Relaxed surfaces of AgAu3Sc4O8 (P63/mmc)

Miller indices refer to the conventional cell with roughly a = 6.4 Å, c = 12.3 Å. A slab's termination, or an adsorbate's site, needn't be the most stable one. Unless it was free, the lattice is the bulk crystal's, which may come from another functional.

A (10-10) slab (4 Ag, 12 Au, 32 O and 16 Sc atoms), relaxed in r2SCAN with the first 20 atoms held:
64
Lattice="6.4481 0 0 0 12.2549 0 0 0 25.1463" pbc="T T F"
Sc 1.612 0 11.169
Sc 4.836 0 11.169
Sc 1.612 6.127 11.169
Sc 4.836 6.127 11.169
O 3.224 7.084 12.099
O 0 7.152 12.112
Au 0 9.191 12.108
Ag 3.224 9.191 12.099
O 0 11.231 12.112
O 3.224 11.298 12.099
O 1.601 1.024 13.036
O 4.847 1.024 13.036
Au 1.605 3.064 13.034
Au 4.844 3.064 13.034
O 1.601 5.103 13.036
O 4.847 5.103 13.036
Sc 0 0 13.961
Sc 3.224 0 13.961
Sc 0 6.127 13.961
Sc 3.224 6.127 13.961
O 1.599 1.028 7.542
O 4.849 1.028 7.542
O 1.599 5.099 7.542
O 4.849 5.099 7.542
Au 1.592 3.064 7.558
Au 4.857 3.064 7.558
Sc 0 0.171 8.42
Sc 3.224 0.223 8.397
Sc 3.224 5.905 8.397
Sc 0 5.957 8.42
O 1.636 7.143 9.266
O 4.812 7.143 9.266
Au 1.637 9.191 9.341
Au 4.811 9.191 9.341
O 1.636 11.239 9.266
O 4.812 11.239 9.266
O 0 0.965 10.267
O 3.224 1.039 10.263
Ag 0 3.064 10.275
Au 3.224 3.064 10.276
O 3.224 5.089 10.263
O 0 5.162 10.267
O 1.603 7.166 14.849
O 4.845 7.166 14.849
Au 1.606 9.191 14.841
Au 4.842 9.191 14.841
O 1.603 11.217 14.849
O 4.845 11.217 14.849
Ag 3.224 3.064 15.655
O 0 1.021 15.826
Au 0 3.064 15.77
O 0 5.106 15.826
O 3.224 0.949 15.851
O 3.224 5.179 15.851
Sc 1.617 6.334 16.727
Sc 4.832 6.334 16.727
Sc 1.617 12.049 16.727
Sc 4.832 12.049 16.727
O 0 7.087 17.602
O 3.224 7.167 17.62
Ag 0 9.191 17.592
Au 3.224 9.191 17.615
O 3.224 11.215 17.62
O 0 11.295 17.602

A (21-30) slab (10 Ag, 30 Au, 80 O and 40 Sc atoms), relaxed in r2SCAN:
160
Lattice="12.2549 0 0 0 17.0602 0 0 0 25.4533" pbc="T T F"
Sc 6.381 8.873 7.637
Sc 6.219 0.347 7.654
O 11.116 5.902 7.702
O 11.18 14.482 7.78
Au 9.301 6.644 7.927
O 7.01 10.697 7.936
Ag 9.316 15.307 7.994
O 6.949 2.094 8.14
O 7.433 7.413 8.093
O 7.351 16.035 8.09
O 1.23 5.314 8.338
O 5.225 5.525 8.276
O 5.28 14.029 8.291
Sc 11.879 4.101 8.416
Au 3.204 5.41 8.363
Au 9.044 10.751 8.378
Sc 11.883 12.655 8.389
O 1.279 13.814 8.398
Au 3.256 13.907 8.412
Au 9.009 2.188 8.495
O 10.996 2.246 8.713
O 11.018 10.799 8.667
Sc 6.008 3.811 8.816
Sc 6.077 12.317 8.78
O 1.05 0.023 9.113
O 0.938 8.537 9.095
Au 3.056 0.01 9.196
Sc 0.052 6.761 9.239
O 5.25 8.586 9.179
Sc 0.123 15.273 9.277
O 5.142 17.057 9.257
Ag 3.033 8.466 9.371
Sc 6.213 6.678 9.702
Sc 6.248 15.198 9.725
O 0.986 3.045 10.041
O 1.006 11.57 10.032
O 7.069 4.83 10.093
O 11.284 4.963 10.086
O 7.161 13.334 10.096
Au 9.199 13.355 10.135
O 11.21 13.443 10.114
Sc 12.119 1.304 10.19
Au 3.01 3.009 10.226
Ag 9.191 4.843 10.213
Sc 12.106 9.835 10.165
Au 3.029 11.508 10.179
O 5.096 11.513 10.318
O 5.073 2.989 10.381
O 11.198 16.512 10.723
O 11.163 7.981 10.753
Sc 5.962 1.142 10.888
Sc 5.942 9.664 10.911
Au 9.177 16.506 10.946
Au 9.144 7.967 10.969
O 7.1 7.95 11.148
O 7.135 16.506 11.132
O 1.068 6.18 11.217
O 1.008 14.692 11.215
Au 3.09 6.133 11.363
O 5.212 14.613 11.442
Ag 3.102 14.689 11.363
Sc 0.222 4.282 11.502
O 5.129 6.096 11.458
Sc 0.221 12.784 11.508
O 11.228 2.485 11.847
Sc 6.086 4.267 11.938
O 11.308 11.028 11.858
Sc 6.08 12.787 11.931
O 7.147 2.396 12.036
Au 9.198 2.427 11.964
Ag 9.199 10.955 11.981
O 7.066 10.924 12.051
O 0.98 0.683 12.153
O 0.989 9.173 12.182
Au 3.014 0.629 12.32
Au 3.014 9.14 12.341
O 5.06 0.564 12.516
Sc 12.209 7.387 12.454
Sc 12.23 15.911 12.464
O 5.052 9.083 12.553
O 11.179 5.54 12.9
O 11.187 14.059 12.937
Sc 6.082 7.236 12.999
Sc 6.103 15.772 12.99
Au 9.142 5.483 13.112
Au 9.141 13.994 13.133
O 7.117 5.45 13.271
O 7.108 13.94 13.3
O 0.939 3.699 13.403
O 1.02 12.227 13.417
Sc 12.207 1.836 13.522
Ag 3.072 3.668 13.472
Sc 12.214 10.356 13.515
Au 3.07 12.196 13.489
O 5.18 3.595 13.595
O 5.101 12.138 13.606
Sc 6.349 1.839 13.946
O 11.339 0.01 14.011
O 11.256 8.527 13.995
Sc 6.349 10.341 13.952
Au 9.217 8.49 14.09
Ag 9.229 16.994 14.091
O 7.195 8.443 14.236
O 7.136 16.991 14.238
O 0.972 6.673 14.305
O 1.008 15.177 14.322
Sc 12.069 4.959 14.542
Au 3.017 6.656 14.484
Au 3.05 15.178 14.508
Sc 12.09 13.481 14.565
O 5.035 6.642 14.7
O 5.071 15.171 14.73
O 11.224 3.11 15.135
O 11.201 11.634 15.072
Ag 3.063 9.78 15.24
Au 9.138 11.614 15.228
O 5.083 1.18 15.339
Au 3.071 1.268 15.318
Au 9.156 3.115 15.274
Sc 5.979 4.789 15.288
Sc 5.991 13.319 15.263
O 1.033 1.289 15.357
O 7.133 3.053 15.421
O 5.156 9.66 15.367
O 0.942 9.793 15.361
O 7.114 11.578 15.412
Sc 0.12 16.485 15.728
Sc 0.086 7.945 15.751
Ag 9.16 6.157 16.083
Sc 6.179 7.862 16.214
O 11.27 14.626 16.196
Sc 6.25 16.41 16.177
O 11.377 6.037 16.274
O 7.177 14.6 16.341
Au 9.183 14.613 16.257
O 7.066 6.086 16.358
Sc 12.136 10.812 16.637
Sc 12.204 2.306 16.673
O 4.868 12.377 16.741
O 4.89 3.824 16.787
Au 9.384 0.716 17.042
Sc 5.752 10.522 17.038
Au 2.882 12.435 16.958
O 7.407 0.809 17.055
Sc 5.756 1.968 17.065
Au 2.916 3.872 17.075
Au 9.332 9.213 17.09
O 7.357 9.309 17.115
O 11.407 0.594 17.163
O 11.353 9.098 17.177
O 0.822 12.529 17.313
O 1.305 7.21 17.36
O 1.224 15.649 17.363
O 0.882 3.926 17.517
Au 3.174 7.979 17.527
Ag 3.188 16.376 17.459
O 5.053 0.141 17.673
Sc 0.253 5.75 17.816
O 4.988 8.721 17.751
Sc 0.092 14.276 17.8

A (11-20) slab (8 Ag, 24 Au, 64 O and 32 Sc atoms), relaxed in r2SCAN with the first 48 atoms held:
128
Lattice="11.1685 0 0 0 12.2549 0 0 0 27.7963" pbc="T T F"
Sc 2.792 0 12.286
Sc 8.376 0 12.286
O 0.924 1.024 12.297
O 6.509 1.024 12.275
Au 0.926 3.064 12.294
Au 6.511 3.064 12.279
O 0.924 5.103 12.297
O 6.509 5.103 12.275
Sc 2.792 6.127 12.286
Sc 8.376 6.127 12.286
O 4.66 7.152 12.275
O 10.244 7.152 12.297
Au 4.658 9.191 12.279
Au 10.242 9.191 12.294
O 4.66 11.231 12.275
O 10.244 11.231 12.297
Sc 0 0 13.898
Sc 5.584 0 13.898
O 3.723 0.957 13.898
O 9.32 1.024 13.898
Ag 3.723 3.064 13.898
Au 9.316 3.064 13.898
O 9.32 5.103 13.898
O 3.723 5.171 13.898
Sc 0 6.127 13.898
Sc 5.584 6.127 13.898
O 7.446 7.084 13.898
O 1.849 7.152 13.898
Au 1.853 9.191 13.898
Ag 7.446 9.191 13.898
O 1.849 11.231 13.898
O 7.446 11.298 13.898
Sc 2.792 0 15.51
Sc 8.376 0 15.51
O 0.924 1.024 15.499
O 6.509 1.024 15.521
Au 0.926 3.064 15.503
Au 6.511 3.064 15.518
O 0.924 5.103 15.499
O 6.509 5.103 15.521
Sc 2.792 6.127 15.51
Sc 8.376 6.127 15.51
O 4.66 7.152 15.521
O 10.244 7.152 15.499
Au 4.658 9.191 15.518
Au 10.242 9.191 15.503
O 4.66 11.231 15.521
O 10.244 11.231 15.499
O 3.843 0.949 7.484
O 3.843 5.178 7.484
O 7.325 7.077 7.484
O 7.325 11.306 7.484
Ag 3.756 3.064 7.59
Ag 7.412 9.191 7.59
Sc 5.584 0 7.671
Sc 5.584 6.127 7.671
Sc 2.785 0.266 9.087
O 6.535 1.031 9.11
O 0.988 1.07 9.121
Au 1.018 3.064 9.13
Au 6.506 3.064 9.135
O 0.988 5.057 9.121
O 6.535 5.096 9.11
Sc 2.785 5.862 9.087
Sc 8.384 6.393 9.087
O 4.633 7.158 9.11
O 10.18 7.198 9.121
Au 4.662 9.191 9.135
Au 10.151 9.191 9.13
O 4.633 11.224 9.11
O 10.18 11.185 9.121
Sc 8.384 11.989 9.087
Sc 0 0 10.554
O 9.251 0.945 10.608
O 9.251 5.182 10.608
Sc 0 6.127 10.554
O 1.917 7.073 10.608
O 1.917 11.31 10.608
Sc 5.584 0 10.734
O 3.77 1.046 10.709
Au 3.764 3.064 10.731
Ag 9.276 3.064 10.709
O 3.77 5.082 10.709
Sc 5.584 6.127 10.734
O 7.399 7.173 10.709
Ag 1.893 9.191 10.709
Au 7.404 9.191 10.731
O 7.399 11.209 10.709
Ag 9.321 3.064 17.013
Ag 1.847 9.191 17.013
Sc 0 0 17.063
O 9.348 0.983 17.088
O 9.348 5.145 17.088
Sc 0 6.127 17.063
O 1.821 7.11 17.088
O 1.821 11.272 17.088
Sc 5.584 0 17.235
O 3.679 1.013 17.19
Au 3.678 3.064 17.15
O 3.679 5.114 17.19
Sc 5.584 6.127 17.235
O 7.49 7.141 17.19
Au 7.49 9.191 17.15
O 7.49 11.242 17.19
O 6.598 1.063 18.645
Au 6.641 3.064 18.628
O 6.598 5.065 18.645
O 4.57 7.19 18.645
Au 4.528 9.191 18.628
O 4.57 11.192 18.645
Sc 8.389 0.265 18.696
O 0.956 1.022 18.726
Au 0.928 3.064 18.679
O 0.956 5.106 18.726
Sc 8.389 5.862 18.696
Sc 2.78 6.393 18.696
O 10.212 7.149 18.726
Au 10.24 9.191 18.679
O 10.212 11.233 18.726
Sc 2.78 11.99 18.696
Sc 0 0 20.143
Sc 0 6.127 20.143
O 9.445 1.021 20.304
Au 9.417 3.064 20.267
O 9.445 5.106 20.304
O 1.724 7.149 20.304
Au 1.751 9.191 20.267
O 1.724 11.233 20.304

A (20-21) slab (8 Ag, 24 Au, 64 O and 32 Sc atoms), relaxed in r2SCAN with the first 52 atoms held:
128
Lattice="6.4481 0 0 3.2241 25.138 0 0 0 25.7895" pbc="T T F"
Au 3.224 1.335 11.298
Ag 6.448 1.333 11.307
O 1.623 5.527 11.301
O 4.825 5.527 11.301
Au 4.829 13.901 11.311
Au 8.068 13.901 11.311
O 6.448 18.029 11.292
O 3.224 18.092 11.32
Sc 3.224 10.708 11.534
Sc 6.448 10.708 11.534
Sc 4.836 23.277 11.534
Sc 8.06 23.277 11.534
O 3.224 3.324 11.747
O 6.448 3.388 11.775
Au 1.619 7.515 11.756
Au 4.829 7.515 11.756
O 4.825 15.889 11.766
O 8.071 15.889 11.766
Au 3.224 20.081 11.769
Ag 6.448 20.083 11.76
O 1.623 9.504 12.207
O 4.825 9.504 12.207
O 3.224 22.069 12.226
O 6.448 22.138 12.228
Sc 1.612 4.114 12.895
Sc 4.836 4.114 12.895
Sc 3.224 16.683 12.895
Sc 6.448 16.683 12.895
O 6.448 11.227 13.561
O 3.224 11.296 13.564
O 4.825 23.861 13.582
O 8.071 23.861 13.582
Au 1.605 0.712 14.033
Au 4.844 0.712 14.033
O 3.224 4.84 14.015
O 6.448 4.903 14.042
Au 3.224 13.284 14.021
Ag 6.448 13.282 14.029
O 4.825 17.476 14.024
O 8.071 17.476 14.024
Sc 1.612 10.088 14.256
Sc 4.836 10.088 14.256
Sc 3.224 22.657 14.256
Sc 6.448 22.657 14.256
O 1.601 2.7 14.488
O 4.847 2.7 14.488
Ag 3.224 6.894 14.483
Au 6.448 6.892 14.491
O 3.224 15.273 14.47
O 6.448 15.336 14.497
Au 4.829 19.464 14.479
Au 8.068 19.464 14.479
Sc 4.853 5.518 7.74
Sc 3.224 18.251 7.816
O 6.448 12.485 8.086
O 4.817 25.055 8.088
O 3.229 12.465 8.164
O 8.073 25.115 8.151
Au 4.839 1.949 8.559
O 3.339 6.224 8.637
O 6.354 6.155 8.616
Au 1.59 1.857 8.694
Au 6.449 14.428 8.655
Ag 3.226 14.503 8.695
O 4.784 18.837 8.708
O 8.115 18.839 8.711
O 4.818 3.961 8.941
Sc 1.608 11.547 8.879
Sc 4.844 11.54 8.877
O 3.224 16.642 8.89
Sc 3.225 24.111 8.887
Sc 6.441 24.173 8.878
Au 3.27 8.189 9.087
Au 4.843 20.803 9.115
Au 8.053 20.808 9.105
O 1.613 3.784 9.237
Ag 6.489 8.152 9.238
O 6.449 16.354 9.192
O 8.025 22.801 9.428
O 3.22 10.171 9.473
O 6.458 10.237 9.482
O 4.868 22.793 9.45
Sc 3.156 4.721 10.136
Sc 6.507 4.71 10.15
Sc 4.91 17.278 10.14
Sc 7.987 17.279 10.141
O 1.623 11.92 10.893
O 4.827 11.919 10.889
O 3.222 24.43 10.869
O 6.449 24.498 10.883
O 3.222 8.933 14.918
O 6.449 8.87 14.914
O 4.828 21.447 14.9
O 8.071 21.445 14.896
Sc 3.283 3.518 15.639
Sc 4.771 16.083 15.648
Sc 8.125 16.083 15.648
Sc 6.38 3.507 15.653
O 4.848 10.582 16.338
O 6.458 23.112 16.339
O 3.22 23.188 16.304
O 1.597 10.574 16.361
Ag 3.267 0.067 16.556
O 4.837 4.444 16.553
O 3.224 16.953 16.557
Au 0.045 0.033 16.697
Au 4.866 12.573 16.683
Au 8.029 12.568 16.693
O 1.594 4.265 16.851
Sc 6.442 9.21 16.914
Sc 3.225 9.252 16.9
O 6.449 16.776 16.938
Sc 4.841 21.814 16.908
Sc 8.059 21.807 16.906
O 6.563 1.998 17.15
Au 4.816 6.373 17.095
O 4.916 14.539 17.109
O 7.98 14.537 17.107
Ag 3.227 18.942 17.082
O 3.13 2.068 17.168
Au 1.612 6.28 17.229
Au 6.449 18.801 17.258
O 1.619 8.254 17.634
O 6.448 20.78 17.604
O 4.823 8.314 17.698
O 3.229 20.943 17.69
Sc 1.629 2.705 18.046
Sc 6.449 15.143 18.018
